Relaxed structures from a DFT study of these cases:
- bis(cyclopentadienyl)dimethylhafnium adsorbed on a full inhibitor layer of trimethoxy(propyl)silane (bound by Si(nPr)(OMe)3 → SiC5H13O2* + CH2O* + ½ H2; 2.0 per nm²) on bare W(110)
- the reaction [CH2O]* + HfCp2Me2 → Me* + [CH2O]Hf(C5H5)2Me* (HfCp2Me2 = bis(cyclopentadienyl)dimethylhafnium) at a full inhibitor layer of trimethoxy(propyl)silane (bound by Si(nPr)(OMe)3 → SiC5H13O2* + CH2O* + ½ H2; 2.0 per nm²) on bare W(110)
- the reaction HfCp2Me2 → Hf(C5H5)2Me* + Me* (HfCp2Me2 = bis(cyclopentadienyl)dimethylhafnium) at a full inhibitor layer of trimethoxy(propyl)silane (bound by Si(nPr)(OMe)3 → SiC5H13O2* + CH2O* + ½ H2; 2.0 per nm²) on bare W(110)
- bis(cyclopentadienyl)dimethylhafnium adsorbed on a full inhibitor layer of trimethoxy(propyl)silane (bound by Si(nPr)(OMe)3 → SiC5H13O2* + CH2O* + ½ H2; 2.0 per nm²), less one molecule per cell, on bare W(110)
- the reaction HfCp2Me2 → Hf(C5H5)2Me* + Me* (HfCp2Me2 = bis(cyclopentadienyl)dimethylhafnium) at a full inhibitor layer of trimethoxy(propyl)silane (bound by Si(nPr)(OMe)3 → SiC5H13O2* + CH2O* + ½ H2; 2.0 per nm²), less one molecule per cell, on bare W(110)

They can include metastable forms and reference structures, such as a clean host or a free molecule. Learned potentials proposed many of the starting structures, and made any amorphous part.

A slab (C30H61HfO9Si3W84), relaxed in r2SCAN+rVV10 with the first 42 atoms held:
188
Lattice="12.9382 0 0 -5.9863 11.47 0 0 0 30" pbc="T T F"
W 3.862 0.273 6
W 11.586 0.819 6
W 6.373 1.365 6
W 1.159 1.912 6
W 8.883 2.458 6
W 3.669 3.004 6
W -1.545 3.55 6
W 6.179 4.096 6
W 0.965 4.643 6
W 8.69 5.189 6
W 3.476 5.735 6
W -1.738 6.281 6
W 5.986 6.827 6
W 0.772 7.374 6
W 8.497 7.92 6
W 3.283 8.466 6
W -1.931 9.012 6
W 5.793 9.558 6
W 0.579 10.104 6
W -4.635 10.651 6
W 3.09 11.197 6
W 0 0 8.235
W 7.724 0.546 8.235
W 2.51 1.092 8.235
W 10.235 1.639 8.235
W 5.021 2.185 8.235
W -0.193 2.731 8.235
W 7.531 3.277 8.235
W 2.317 3.823 8.235
W 10.042 4.37 8.235
W 4.828 4.916 8.235
W -0.386 5.462 8.235
W 7.338 6.008 8.235
W 2.124 6.554 8.235
W -3.09 7.101 8.235
W 4.635 7.647 8.235
W -0.579 8.193 8.235
W 7.145 8.739 8.235
W 1.931 9.285 8.235
W -3.283 9.832 8.235
W 4.441 10.378 8.235
W -0.772 10.924 8.235
W 0.803 7.377 10.441
W -4.623 10.644 10.417
W 3.868 0.272 10.488
W 11.587 0.809 10.461
W 6.37 1.362 10.482
W 1.155 1.926 10.488
W 8.867 2.467 10.473
W 3.661 2.984 10.483
W -1.552 3.53 10.49
W 6.172 4.104 10.482
W 0.96 4.635 10.455
W 8.691 5.189 10.489
W 3.478 5.72 10.474
W -1.746 6.276 10.457
W 5.977 6.833 10.465
W 8.495 7.905 10.482
W 3.298 8.495 10.493
W -1.929 9.006 10.464
W 5.785 9.561 10.464
W 0.583 10.112 10.484
W 3.079 11.207 10.502
W 7.709 0.508 12.633
W 7.482 3.284 12.648
W 10.102 4.419 12.649
W 4.822 4.916 12.593
W -0.368 5.397 12.61
W 2.123 6.571 12.576
W -0.54 8.158 12.558
W 7.185 8.747 12.613
W -3.304 9.824 12.632
W 6.961 11.4 12.576
W 2.452 1.075 12.687
W 10.187 1.627 12.725
W 5.006 2.157 12.692
W -0.232 2.716 12.683
W 7.353 6.026 12.719
W -3.046 7.168 12.709
W 4.601 7.609 12.685
W 1.936 9.29 12.747
W -0.793 10.925 12.671
W 2.309 3.797 12.785
W 4.451 10.39 12.803
O 11.657 1.865 14.329
C 1.241 5.508 14.316
C -1.923 8.535 14.321
O -2.042 9.978 14.295
C 11.715 0.435 14.394
O 8.54 6.555 14.415
C 7.417 7.393 14.479
H -0.8 8.324 14.543
H 12.828 0.177 14.559
H 7.699 8.483 14.644
H 1.66 4.548 14.714
H 0.178 5.485 14.678
Si 9.161 2.665 14.805
O 2.628 0.991 14.935
O 4.843 2.309 14.946
Si 3.143 2.64 14.868
O 7.541 3.211 14.884
O 9.944 4.189 14.885
H 1.705 6.333 14.887
O 4.415 7.603 14.921
Si 3.847 9.225 14.928
O 2.131 8.973 15.061
H -2.413 8.13 15.208
H 11.257 0.096 15.318
H 6.243 4.736 15.264
H 6.729 7.088 15.268
H 4.062 5.642 15.377
H 6.433 1.172 15.521
H 4.869 0.321 15.577
H -1.861 5.705 15.635
H -4.24 10.757 15.635
H 0.319 9.687 15.705
C 5.378 1.268 15.774
C 7.037 4.2 15.788
H -1.188 4.075 15.905
C -2.106 4.672 15.881
C 4.134 6.605 15.892
H 1.655 10.835 15.864
C 1.978 0.295 15.985
C 1.374 9.781 15.963
H 6.451 9.857 16.029
H 7.827 4.903 16.062
H 1.052 0.801 16.281
H 9.299 0.784 16.299
H 3.187 6.816 16.4
C 9.498 1.845 16.477
H 2.575 4.418 16.48
H 9.134 7.222 16.534
C 2.633 3.329 16.578
H 4.941 6.57 16.633
H -0.379 7.337 16.649
H 10.579 1.91 16.658
H 1.586 3.017 16.713
H 6.63 3.705 16.67
C 4.39 9.681 16.697
H 5.269 1.541 16.826
H 2.642 0.226 16.851
H 10.348 4.645 16.868
C 5.902 9.527 16.918
H 6.153 8.467 17.028
H 1.539 9.442 16.989
H 4.091 10.698 16.959
H -2.114 9.223 17.163
H 0.268 5.884 17.427
H 3.845 9.033 17.398
C -3.681 7.679 17.507
H 7.665 2.097 17.586
C -0.23 6.843 17.614
C 8.735 2.264 17.736
H 4.464 3.353 17.72
C -2.789 8.724 17.844
C 3.424 3.033 17.854
H 8.851 3.339 17.921
H 6.213 11.365 18.02
H 3.456 1.958 18.056
C 6.41 10.294 18.132
H 0.505 7.457 18.166
H 7.485 10.155 18.272
H 7.818 6.519 18.747
C 8.568 7.295 18.681
H 9.053 0.407 18.808
H 2.807 4.831 18.89
C 9.19 1.48 18.963
H -0.83 3.798 19.025
H 5.907 9.963 19.045
C 2.833 3.751 19.063
Hf -1.954 6.761 19.059
H 10.251 1.646 19.166
H 1.807 3.423 19.245
C -2.909 8.984 19.244
C -3.916 8.11 19.745
C -1.131 4.506 19.785
H -2.42 9.773 19.793
H 8.629 1.761 19.858
H 3.41 3.567 19.973
H 9.634 4.069 20.032
H 0.747 5.613 20.174
C 10.49 4.676 20.281
C -0.3 5.467 20.389
H 8.677 8.07 20.765
C -2.415 5.737 21.224
C -1.09 6.26 21.27
H 9.683 6.092 21.8
H -0.729 7.032 21.932

A slab (C18H45O9Si3W84), relaxed in r2SCAN+rVV10 with the first 42 atoms held:
159
Lattice="12.9382 0 0 -5.9863 11.47 0 0 0 27.5" pbc="T T F"
W 3.862 0.273 6
W 11.586 0.819 6
W 6.373 1.365 6
W 1.159 1.912 6
W 8.883 2.458 6
W 3.669 3.004 6
W -1.545 3.55 6
W 6.179 4.096 6
W 0.965 4.643 6
W 8.69 5.189 6
W 3.476 5.735 6
W -1.738 6.281 6
W 5.986 6.827 6
W 0.772 7.374 6
W 8.497 7.92 6
W 3.283 8.466 6
W -1.931 9.012 6
W 5.793 9.558 6
W 0.579 10.104 6
W -4.635 10.651 6
W 3.09 11.197 6
W 0 0 8.235
W 7.724 0.546 8.235
W 2.51 1.092 8.235
W 10.235 1.639 8.235
W 5.021 2.185 8.235
W -0.193 2.731 8.235
W 7.531 3.277 8.235
W 2.317 3.823 8.235
W 10.042 4.37 8.235
W 4.828 4.916 8.235
W -0.386 5.462 8.235
W 7.338 6.008 8.235
W 2.124 6.554 8.235
W -3.09 7.101 8.235
W 4.635 7.647 8.235
W -0.579 8.193 8.235
W 7.145 8.739 8.235
W 1.931 9.285 8.235
W -3.283 9.832 8.235
W 4.441 10.378 8.235
W -0.772 10.924 8.235
W 0.951 4.64 10.436
W 0.803 7.381 10.445
W -4.622 10.645 10.415
W 3.87 0.272 10.487
W 11.587 0.813 10.459
W 6.374 1.361 10.483
W 1.15 1.921 10.478
W 8.87 2.466 10.475
W 3.667 2.984 10.472
W -1.553 3.527 10.491
W 6.175 4.103 10.482
W 8.693 5.192 10.489
W 3.482 5.732 10.467
W -1.74 6.28 10.465
W 5.978 6.834 10.467
W 8.497 7.906 10.483
W 3.295 8.493 10.499
W -1.928 9.004 10.473
W 5.785 9.559 10.464
W 0.58 10.107 10.493
W 3.079 11.206 10.501
W 7.714 0.511 12.636
W 10.093 4.431 12.644
W 4.808 4.921 12.597
W -0.354 5.422 12.598
W 2.118 6.519 12.572
W -0.538 8.12 12.604
W 7.177 8.749 12.613
W -3.307 9.836 12.631
W 6.966 11.407 12.569
W 2.456 1.078 12.683
W 10.2 1.631 12.731
W 5.001 2.161 12.698
W -0.201 2.754 12.687
W 7.491 3.284 12.655
W 2.315 3.815 12.679
W 7.347 6.026 12.711
W -3.051 7.172 12.732
W 4.592 7.624 12.692
W 1.935 9.294 12.749
W -0.792 10.921 12.675
W 4.454 10.405 12.793
O 11.678 1.892 14.323
O -2.043 9.984 14.286
C 11.715 0.461 14.381
O 8.53 6.561 14.406
C -1.948 8.538 14.357
H 12.827 0.184 14.537
C 7.405 7.389 14.479
H -0.841 8.309 14.603
H 7.678 8.481 14.648
Si 9.203 2.705 14.811
Si 3.057 2.776 14.813
O 2.579 1.101 14.913
O 4.765 2.421 14.934
O 7.578 3.237 14.887
O 9.991 4.228 14.883
O 4.398 7.619 14.922
Si 3.838 9.249 14.909
O 2.12 9.007 15.028
H -2.467 8.167 15.247
H 11.262 0.125 15.31
H 6.277 4.756 15.279
H 6.712 7.076 15.262
H -0.963 4.314 15.478
H 4.297 5.662 15.519
H 4.822 0.449 15.61
H 2.763 6.544 15.609
H 6.35 1.364 15.668
H 0.293 9.681 15.67
H -4.148 10.836 15.689
C 5.274 1.42 15.828
C 7.073 4.221 15.799
C -1.947 4.68 15.792
H -1.949 5.771 15.768
C 3.844 6.622 15.771
C 1.343 9.78 15.942
H 1.608 10.841 15.876
C 1.97 0.408 15.987
H 7.862 4.922 16.075
H 6.435 9.855 16.053
H 0.996 0.843 16.236
H 2.179 4.545 16.2
H 9.238 0.844 16.336
C 9.533 1.887 16.481
C 2.466 3.521 16.461
H 10.621 1.868 16.616
H 1.511 3.026 16.688
H 6.669 3.718 16.677
C 4.36 9.722 16.678
H -2.175 4.327 16.8
H 4.053 6.878 16.815
H 2.616 0.454 16.869
H 5.064 1.709 16.861
C 5.862 9.525 16.927
H 4.09 10.755 16.909
H 6.077 8.456 17.023
H 1.506 9.418 16.961
H 3.786 9.112 17.388
H 4.344 3.931 17.451
H 7.785 2.228 17.7
C 3.35 3.547 17.709
C 8.864 2.396 17.762
H 8.993 3.477 17.874
H 3.506 2.53 18.085
H 6.191 11.342 18.058
C 6.359 10.266 18.162
H 7.428 10.107 18.327
H 2.616 5.432 18.486
C 2.752 4.401 18.822
H 9.272 0.608 18.921
C 9.408 1.69 19
H 10.48 1.876 19.112
H 1.771 4.021 19.115
H 5.827 9.938 19.059
H 3.387 4.417 19.712
H 8.91 2.028 19.911

A slab (C30H61HfO9Si3W84, net moment 1 μB), relaxed in r2SCAN+rVV10 with the first 42 atoms held:
188
Lattice="12.9382 0 0 -5.9863 11.47 0 0 0 30" pbc="T T F"
W 3.862 0.273 6
W 11.586 0.819 6
W 6.373 1.365 6
W 1.159 1.912 6
W 8.883 2.458 6
W 3.669 3.004 6
W -1.545 3.55 6
W 6.179 4.096 6
W 0.965 4.643 6
W 8.69 5.189 6
W 3.476 5.735 6
W -1.738 6.281 6
W 5.986 6.827 6
W 0.772 7.374 6
W 8.497 7.92 6
W 3.283 8.466 6
W -1.931 9.012 6
W 5.793 9.558 6
W 0.579 10.104 6
W -4.635 10.651 6
W 3.09 11.197 6
W 0 0 8.235
W 7.724 0.546 8.235
W 2.51 1.092 8.235
W 10.235 1.639 8.235
W 5.021 2.185 8.235
W -0.193 2.731 8.235
W 7.531 3.277 8.235
W 2.317 3.823 8.235
W 10.042 4.37 8.235
W 4.828 4.916 8.235
W -0.386 5.462 8.235
W 7.338 6.008 8.235
W 2.124 6.554 8.235
W -3.09 7.101 8.235
W 4.635 7.647 8.235
W -0.579 8.193 8.235
W 7.145 8.739 8.235
W 1.931 9.285 8.235
W -3.283 9.832 8.235
W 4.441 10.378 8.235
W -0.772 10.924 8.235
W 0.803 7.377 10.441
W -4.623 10.644 10.417
W 3.868 0.272 10.488
W 11.587 0.809 10.46
W 6.37 1.362 10.482
W 1.155 1.926 10.488
W 8.866 2.467 10.473
W 3.661 2.984 10.483
W -1.552 3.53 10.491
W 6.172 4.104 10.482
W 0.96 4.635 10.454
W 8.691 5.189 10.489
W 3.478 5.72 10.474
W -1.747 6.276 10.457
W 5.977 6.833 10.465
W 8.495 7.905 10.482
W 3.298 8.495 10.493
W -1.929 9.006 10.464
W 5.785 9.561 10.464
W 0.583 10.112 10.483
W 3.079 11.207 10.502
W 7.709 0.508 12.633
W 7.483 3.284 12.648
W 10.101 4.418 12.649
W 4.822 4.916 12.593
W -0.368 5.397 12.61
W 2.124 6.571 12.576
W -0.54 8.158 12.558
W 7.185 8.747 12.613
W -3.304 9.824 12.632
W 6.962 11.4 12.576
W 2.452 1.075 12.687
W 10.187 1.626 12.725
W 5.006 2.157 12.692
W -0.231 2.716 12.683
W 7.354 6.026 12.719
W -3.046 7.168 12.709
W 4.601 7.609 12.685
W 1.936 9.29 12.747
W -0.793 10.925 12.671
W 2.309 3.798 12.785
W 4.451 10.39 12.802
O 11.656 1.865 14.329
C 1.239 5.511 14.317
C -1.923 8.534 14.321
O -2.042 9.977 14.297
C 11.714 0.435 14.393
O 8.541 6.555 14.416
C 7.418 7.393 14.48
H -0.8 8.323 14.542
H 12.827 0.175 14.557
H 7.7 8.484 14.645
H 1.654 4.552 14.719
H 0.175 5.494 14.676
Si 9.161 2.665 14.804
O 2.629 0.992 14.936
O 4.842 2.31 14.947
Si 3.143 2.643 14.868
O 7.541 3.212 14.884
O 9.946 4.188 14.884
H 1.704 6.338 14.884
O 4.414 7.604 14.923
Si 3.847 9.226 14.928
O 2.13 8.974 15.062
H -2.412 8.128 15.208
H 11.256 0.097 15.318
H 6.242 4.736 15.264
H 6.73 7.089 15.269
H 4.06 5.642 15.378
H 6.433 1.175 15.523
H 4.869 0.322 15.576
H -4.238 10.76 15.64
H -1.869 5.701 15.656
H 0.319 9.692 15.702
C 5.378 1.269 15.775
C 7.037 4.2 15.787
H -1.169 4.073 15.87
C -2.096 4.658 15.879
C 4.132 6.606 15.893
H 1.655 10.84 15.856
C 1.974 0.301 15.985
C 1.374 9.786 15.96
H 6.448 9.857 16.027
H 7.827 4.904 16.061
H 1.044 0.805 16.272
H 9.291 0.786 16.301
H 3.185 6.817 16.399
C 9.496 1.845 16.477
H 2.571 4.42 16.478
C 2.634 3.331 16.579
H 4.938 6.571 16.635
H 9.144 7.211 16.555
H 10.577 1.906 16.655
H 1.588 3.015 16.716
H 6.63 3.706 16.67
H -0.368 7.354 16.657
C 4.388 9.682 16.697
H 5.266 1.542 16.827
H 2.632 0.24 16.856
H 10.375 4.595 16.869
C 5.9 9.531 16.918
H 6.153 8.473 17.034
H 1.539 9.453 16.987
H 4.087 10.699 16.958
H -2.127 9.247 17.136
H 0.251 5.887 17.428
H 3.844 9.033 17.398
C -3.672 7.689 17.519
H 7.667 2.101 17.591
C -0.214 6.861 17.621
C 8.738 2.271 17.736
H 4.466 3.363 17.716
C -2.791 8.752 17.83
C 3.428 3.042 17.854
H 8.851 3.347 17.914
H 6.207 11.376 18.01
H 3.463 1.967 18.059
C 6.408 10.306 18.128
H 0.551 7.453 18.154
H 7.483 10.172 18.267
C 8.583 7.327 18.703
H 9.066 0.421 18.819
H 7.846 6.541 18.79
H 2.807 4.842 18.884
C 9.199 1.496 18.967
H -0.84 3.833 19.009
H 5.907 9.979 19.043
C 2.837 3.763 19.061
Hf -1.925 6.809 19.082
H 10.261 1.667 19.165
H 1.813 3.432 19.247
C -2.92 9.045 19.219
C -3.906 8.171 19.746
C -1.135 4.529 19.781
H -2.422 9.84 19.753
H 8.641 1.781 19.862
H 3.416 3.585 19.971
H 9.626 4.115 20.011
H 0.756 5.608 20.204
C -2.448 4.701 20.283
C -0.294 5.468 20.409
H -4.244 8.147 20.77
C -2.407 5.741 21.246
C -1.078 6.239 21.311
H 9.693 6.096 21.825
H -0.714 7.005 21.978

A slab (C30H61HfO9Si3W84), relaxed in r2SCAN+rVV10 with the first 42 atoms held:
188
Lattice="12.9382 0 0 -5.9863 11.47 0 0 0 30" pbc="T T F"
W 3.862 0.273 6
W 11.586 0.819 6
W 6.373 1.365 6
W 1.159 1.912 6
W 8.883 2.458 6
W 3.669 3.004 6
W -1.545 3.55 6
W 6.179 4.096 6
W 0.965 4.643 6
W 8.69 5.189 6
W 3.476 5.735 6
W -1.738 6.281 6
W 5.986 6.827 6
W 0.772 7.374 6
W 8.497 7.92 6
W 3.283 8.466 6
W -1.931 9.012 6
W 5.793 9.558 6
W 0.579 10.104 6
W -4.635 10.651 6
W 3.09 11.197 6
W 0 0 8.235
W 7.724 0.546 8.235
W 2.51 1.092 8.235
W 10.235 1.639 8.235
W 5.021 2.185 8.235
W -0.193 2.731 8.235
W 7.531 3.277 8.235
W 2.317 3.823 8.235
W 10.042 4.37 8.235
W 4.828 4.916 8.235
W -0.386 5.462 8.235
W 7.338 6.008 8.235
W 2.124 6.554 8.235
W -3.09 7.101 8.235
W 4.635 7.647 8.235
W -0.579 8.193 8.235
W 7.145 8.739 8.235
W 1.931 9.285 8.235
W -3.283 9.832 8.235
W 4.441 10.378 8.235
W -0.772 10.924 8.235
W 11.612 0.804 10.443
W -1.728 6.271 10.45
W 3.237 8.486 10.449
W -4.6 10.624 10.44
W 3.858 0.283 10.486
W 6.37 1.376 10.458
W 1.168 1.922 10.495
W 8.881 2.462 10.465
W 3.683 3.015 10.467
W -1.532 3.512 10.495
W 6.177 4.109 10.505
W 0.961 4.65 10.455
W 8.717 5.174 10.456
W 3.48 5.752 10.515
W 5.992 6.814 10.477
W 0.77 7.38 10.471
W 8.505 7.916 10.492
W -1.939 9.005 10.492
W 5.777 9.536 10.489
W 0.552 10.115 10.46
W 3.089 11.205 10.473
W 7.715 0.528 12.599
W 2.487 1.104 12.628
W 7.533 3.232 12.636
W 10.084 4.361 12.649
W -0.391 5.44 12.595
W -0.653 8.164 12.64
W 7.102 8.68 12.622
W 1.866 9.345 12.627
W -0.8 10.943 12.611
W -5.932 11.393 12.564
W 10.235 1.597 12.717
W 4.995 2.199 12.704
W -0.173 2.737 12.71
W 2.339 3.832 12.713
W 4.819 4.943 12.666
W 7.46 5.963 12.684
W 2.058 6.535 12.737
W -3.098 7.065 12.687
W 4.449 7.818 12.747
W 4.458 10.426 12.685
W -3.286 9.822 12.791
O 6.065 5.798 14.201
C 6.121 7.247 14.175
C 11.685 0.363 14.31
O 11.641 1.798 14.354
C -1.42 9.678 14.406
H 12.802 0.103 14.508
H 4.944 7.482 14.467
C 8.964 6.633 14.693
H -0.906 8.709 14.687
O 4.744 2.405 14.847
Si 3.103 8.17 14.847
Si 9.251 2.458 14.859
O 7.643 3.041 14.902
O 10.039 3.983 14.926
H 8.097 6.006 14.935
O 1.794 9.306 14.946
H -0.773 10.466 14.855
Si 3.272 3.337 15.01
O 2.156 6.744 14.952
O -2.718 9.708 15.044
H 1.467 11.327 14.968
H 6.528 7.588 15.128
H 8.784 7.614 15.136
H -3.171 6.133 15.219
H 7.437 9.417 15.183
H 5.218 11.395 15.186
H -1.309 5.151 15.424
H 0.194 7.112 15.386
H 6.169 1.169 15.608
C 1.949 10.558 15.592
H 0.773 5.47 15.718
H 2.999 10.825 15.713
H 4.483 0.576 15.751
C 5.138 1.443 15.818
H 6.217 4.237 15.752
C 1.026 6.531 15.779
H 0.408 2.471 15.905
C -1.88 4.329 15.855
H -1.686 7.126 15.933
O 2.449 2.196 15.968
H -1.207 3.491 16.018
C 7.163 3.791 16.022
H 4.48 5.287 16.025
H 1.039 0.309 16.183
C 7.517 9.622 16.244
H 7.879 4.575 16.288
C 3.724 4.587 16.398
H 4.625 9.253 16.434
H 2.839 5.21 16.536
C 3.97 8.375 16.53
C 1.256 2.622 16.582
H 4.667 7.532 16.619
H 1.447 10.545 16.566
C 9.39 1.857 16.672
H 5.049 1.868 16.813
H -2.325 4.642 16.804
H 1.241 6.817 16.81
C -5.147 10.898 16.771
H 8.466 1.304 16.891
H 11.52 1.507 16.927
H 7.038 3.118 16.87
H 1.283 3.681 16.865
C -1.734 7.513 16.937
H 10.553 0.062 17.041
H -0.035 8.944 16.992
Hf -3.124 9.528 17.117
H 9.266 2.802 17.22
H 7.29 7.637 17.233
C 10.572 1.124 17.309
C 7.478 8.697 17.312
H 1.091 2.045 17.497
C -0.88 8.492 17.49
H 3.285 0.803 17.69
H 5.138 3.641 17.749
H 9.397 6.509 17.747
C 4.12 4.036 17.774
C 3.179 8.472 17.838
H 2.352 9.181 17.75
C -2.737 7.215 17.883
H 3.48 3.188 18.038
H -1.171 11.426 17.992
H 2.723 7.504 18.059
C -2.259 11.364 18.101
C -5.047 10.775 18.177
C 7.701 9.42 18.511
H 4.675 5.945 18.646
C 10.555 1.237 18.829
C -1.342 8.782 18.793
H 4.523 9.857 18.828
H 1.157 0.101 18.871
C 4.043 5.084 18.879
H 3.019 5.451 18.997
C -2.486 8 19.038
C 4.06 8.885 19.013
H 10.64 2.282 19.14
H 9.622 0.844 19.242
H 4.87 8.167 19.162
H -2.459 11.353 19.179
H 11.382 0.682 19.281
H 7.715 9.005 19.507
H -0.909 9.497 19.473
H 4.365 4.68 19.843
H -3.064 7.996 19.949
H 3.49 8.948 19.943

A slab (C24H46HfO6Si2W84), relaxed in r2SCAN+rVV10 with the first 42 atoms held:
163
Lattice="12.9382 0 0 -5.9863 11.47 0 0 0 27.5" pbc="T T F"
W 3.862 0.273 6
W 11.586 0.819 6
W 6.373 1.365 6
W 1.159 1.912 6
W 8.883 2.458 6
W 3.669 3.004 6
W -1.545 3.55 6
W 6.179 4.096 6
W 0.965 4.643 6
W 8.69 5.189 6
W 3.476 5.735 6
W -1.738 6.281 6
W 5.986 6.827 6
W 0.772 7.374 6
W 8.497 7.92 6
W 3.283 8.466 6
W -1.931 9.012 6
W 5.793 9.558 6
W 0.579 10.104 6
W -4.635 10.651 6
W 3.09 11.197 6
W 0 0 8.235
W 7.724 0.546 8.235
W 2.51 1.092 8.235
W 10.235 1.639 8.235
W 5.021 2.185 8.235
W -0.193 2.731 8.235
W 7.531 3.277 8.235
W 2.317 3.823 8.235
W 10.042 4.37 8.235
W 4.828 4.916 8.235
W -0.386 5.462 8.235
W 7.338 6.008 8.235
W 2.124 6.554 8.235
W -3.09 7.101 8.235
W 4.635 7.647 8.235
W -0.579 8.193 8.235
W 7.145 8.739 8.235
W 1.931 9.285 8.235
W -3.283 9.832 8.235
W 4.441 10.378 8.235
W -0.772 10.924 8.235
W 6.001 6.818 10.439
W 3.869 0.278 10.498
W 11.59 0.826 10.465
W 6.377 1.351 10.473
W 1.174 1.923 10.455
W 8.887 2.456 10.469
W 3.682 2.993 10.481
W -1.542 3.53 10.472
W 6.182 4.096 10.501
W 0.957 4.658 10.472
W 8.686 5.207 10.46
W 3.482 5.725 10.489
W -1.745 6.279 10.475
W 0.794 7.36 10.466
W 8.487 7.919 10.482
W 3.26 8.452 10.475
W -1.941 9.009 10.473
W 5.774 9.557 10.459
W 0.562 10.098 10.475
W -4.649 10.659 10.453
W 3.094 11.197 10.485
W 7.705 0.54 12.596
W 7.546 3.239 12.627
W 10.006 4.375 12.57
W 4.594 7.65 12.631
W -0.562 8.109 12.607
W 7.166 8.761 12.64
W 4.463 10.371 12.626
W 6.93 11.437 12.578
W 2.44 1.084 12.673
W 5.047 2.172 12.725
W -0.233 2.756 12.679
W 2.371 3.817 12.681
W 4.84 4.939 12.661
W -0.353 5.401 12.669
W 7.337 6.024 12.73
W -3.084 7.185 12.709
W 1.909 9.299 12.671
W -3.326 9.835 12.654
W -0.8 10.92 12.667
W 10.247 1.587 12.812
W 2.119 6.486 12.775
O -2.052 10.033 14.29
O 8.514 6.56 14.433
C -1.972 8.59 14.352
C 7.386 7.389 14.504
C 9.52 3.3 14.609
C -1.045 3.923 14.648
H -0.854 8.375 14.579
C -1.197 2.393 14.687
C 10.48 4.447 14.738
H 7.664 8.483 14.664
Si 3.074 2.768 14.848
Si 3.529 8.009 14.819
O 2.416 9.354 14.806
O 2.502 1.118 14.885
C 10.292 2.042 14.92
O 4.764 2.31 14.88
H 8.5 3.4 15.004
O 2.337 6.766 14.995
H -2.748 5.435 15.055
H -0.47 1.816 15.246
H -0.296 4.347 15.325
H 6.698 7.072 15.288
H -2.48 8.224 15.25
H 0.78 0.138 15.478
H 4.874 0.366 15.612
H 9.974 1.289 15.632
H 6.37 1.342 15.68
H 0.52 7.468 15.691
H 5.772 9.606 15.685
H 2.076 11.179 15.674
C 1.796 0.337 15.839
C 5.288 1.357 15.813
H 0.739 10.013 15.806
C 1.826 10.127 15.844
H 0.904 5.763 16.037
C 1.314 6.772 15.974
H -3.676 10.851 15.958
H 3.527 5.355 16.234
H 5.598 4.028 16.462
H -1.317 6.44 16.525
C 4.374 8.172 16.505
C 2.781 3.373 16.624
H 5.013 7.286 16.606
C 5.229 9.438 16.625
H 1.705 3.586 16.692
H 4.577 10.313 16.741
H 1.746 0.861 16.795
H 5.044 1.67 16.829
H 2.208 9.808 16.816
Hf 10.54 3.497 16.905
H 1.726 7.053 16.947
H 8.353 1.677 16.991
C 3.584 4.617 17.036
H 11.845 0.984 17.182
H 9.035 6.227 17.18
H 2.965 2.56 17.339
C 5.053 4.355 17.35
H 3.665 8.113 17.342
C -1.711 5.876 17.357
H 7.751 3.248 17.516
C 8.608 2.568 17.577
H 6.917 8.551 17.649
H 5.534 5.266 17.717
C 9.86 5.766 17.706
C 11.885 1.915 17.758
H 0.001 2.203 17.84
C 6.22 9.383 17.782
H 3.115 5.074 17.915
H 6.803 10.304 17.858
H 5.171 3.592 18.124
H 0.108 4.933 18.235
C -0.962 5.08 18.251
H 8.681 2.252 18.624
H 5.707 9.235 18.736
H 11.549 1.677 18.774
C 9.771 4.923 18.838
C -1.866 4.493 19.169
H 8.862 4.64 19.343
H -1.602 3.82 19.969
